Relaxed structures: P63/mmc Ru(10-11) on I4/mmm TiAl3(112)

4 cells of Ru(10-11) on 2 of TiAl3(112), with [1-210] along [1-10]; the film is strained by +3.9% and +0.0% in the plane and −1.2% along its normal. The learned potential PET-MAD placed the film on the substrate, for up to three pairs of terminations. DFT then relaxed up to 6 Å on each side of the interface, with the rest of the substrate held and the rest of the film rigid, and the same atoms of each slab alone.

The interface (Al36Ru48Ti12), relaxed in r2SCAN+rVV10:
96
Lattice="0 5.3961 0 -10.1089 0 0 0 0 38.4" pbc="T T F"
Al -7.389 0.004 7.403
Al -2.335 0.004 7.403
Al -9.789 1.389 7.456
Al -4.735 1.389 7.456
Ti -7.196 2.7 7.51
Ti -2.141 2.7 7.51
Al -9.791 4.015 7.458
Al -4.737 4.015 7.458
Ti -5.78 0.001 9.7
Ti -0.726 0.001 9.7
Al -8.3 1.349 9.728
Al -3.245 1.349 9.728
Al -8.299 4.047 9.728
Al -3.244 4.047 9.728
Al -5.748 2.699 9.763
Al -0.694 2.699 9.763
Al -9.375 0 12.009
Al -4.321 0 12.009
Al -6.848 1.349 12.009
Al -1.793 1.349 12.009
Ti -9.375 2.698 12.009
Ti -4.321 2.698 12.009
Al -6.848 4.047 12.009
Al -1.793 4.047 12.009
Ti -7.935 0 14.29
Ti -2.88 0 14.29
Al -5.408 1.349 14.29
Al -0.353 1.349 14.29
Al -7.935 2.698 14.29
Al -2.88 2.698 14.29
Al -5.408 4.047 14.29
Al -0.353 4.047 14.29
Al -1.404 0.083 16.536
Al -6.459 5.315 16.536
Al -3.965 1.29 16.568
Al -9.033 1.435 16.576
Ti -6.495 2.631 16.586
Ti -1.44 2.767 16.585
Al -3.979 3.963 16.577
Al -9.019 4.107 16.567
Al -7.577 0.967 18.785
Al -2.535 1.798 18.827
Al -7.589 3.608 18.826
Al -2.523 4.439 18.785
Ti -0.12 0.432 18.986
Ti -5.175 4.976 18.985
Al -5.22 2.26 19.114
Al -0.166 3.147 19.114
Ru -3.693 0.665 20.713
Ru -8.713 2.039 20.749
Ru -3.659 3.368 20.749
Ru -8.748 4.742 20.713
Ru -6.389 0.676 21.037
Ru -1.335 4.731 21.037
Ru -1.315 1.991 21.091
Ru -6.369 3.416 21.091
Ru -9.864 0.685 22.704
Ru -4.822 2.014 22.692
Ru -9.876 3.394 22.692
Ru -4.809 4.723 22.704
Ru -2.451 0.667 23.087
Ru -7.519 2.037 23.091
Ru -2.464 3.371 23.091
Ru -7.506 4.741 23.086
Ru -5.996 0.685 24.764
Ru -0.951 2.022 24.756
Ru -6.005 3.385 24.756
Ru -0.941 4.723 24.764
Ru -8.74 0.684 25.095
Ru -3.69 2.03 25.085
Ru -8.744 3.378 25.084
Ru -3.685 4.723 25.094
Ru -2.14 0.68 26.762
Ru -7.194 2.029 26.762
Ru -2.14 3.378 26.762
Ru -7.194 4.727 26.762
Ru -4.873 0.68 27.098
Ru -9.927 2.03 27.098
Ru -4.873 3.379 27.098
Ru -9.927 4.728 27.098
Ru -8.396 0.679 28.821
Ru -3.341 2.028 28.821
Ru -8.396 3.377 28.821
Ru -3.341 4.726 28.821
Ru -1.016 0.68 29.142
Ru -6.071 2.029 29.142
Ru -1.016 3.378 29.142
Ru -6.071 4.727 29.142
Ru -4.445 0.68 30.765
Ru -9.499 2.029 30.765
Ru -4.445 3.378 30.765
Ru -9.499 4.727 30.765
Ru -7.235 0.68 31.052
Ru -2.181 2.029 31.052
Ru -7.235 3.377 31.052
Ru -2.181 4.727 31.052

The strained slab of P63/mmc Ru(10-11) alone (Ru48), relaxed in r2SCAN+rVV10:
48
Lattice="0 5.3961 0 -10.1089 0 0 0 0 24" pbc="T T F"
Ru -3.629 0.681 6.888
Ru -8.683 2.03 6.888
Ru -3.629 3.379 6.888
Ru -8.683 4.728 6.888
Ru -6.422 0.681 7.175
Ru -1.367 2.03 7.175
Ru -6.422 3.379 7.175
Ru -1.367 4.728 7.175
Ru -9.858 0.681 8.773
Ru -4.803 2.03 8.773
Ru -9.858 3.379 8.773
Ru -4.803 4.728 8.773
Ru -2.483 0.681 9.105
Ru -7.538 2.03 9.105
Ru -2.483 3.379 9.105
Ru -7.538 4.728 9.105
Ru -6.018 0.681 10.827
Ru -0.964 2.03 10.827
Ru -6.018 3.379 10.828
Ru -0.964 4.728 10.828
Ru -8.752 0.681 11.17
Ru -3.697 2.03 11.17
Ru -8.752 3.379 11.17
Ru -3.697 4.728 11.17
Ru -2.153 0.681 12.828
Ru -7.208 2.03 12.828
Ru -2.153 3.379 12.828
Ru -7.208 4.728 12.828
Ru -4.886 0.681 13.164
Ru -9.941 2.03 13.164
Ru -4.886 3.379 13.164
Ru -9.941 4.728 13.164
Ru -8.409 0.679 14.887
Ru -3.354 2.028 14.887
Ru -8.409 3.377 14.887
Ru -3.354 4.726 14.887
Ru -1.03 0.68 15.208
Ru -6.084 2.029 15.208
Ru -1.03 3.378 15.208
Ru -6.084 4.727 15.208
Ru -4.458 0.681 16.831
Ru -9.513 2.03 16.831
Ru -4.458 3.379 16.831
Ru -9.513 4.728 16.831
Ru -7.248 0.68 17.118
Ru -2.194 2.029 17.118
Ru -7.248 3.378 17.118
Ru -2.194 4.727 17.118
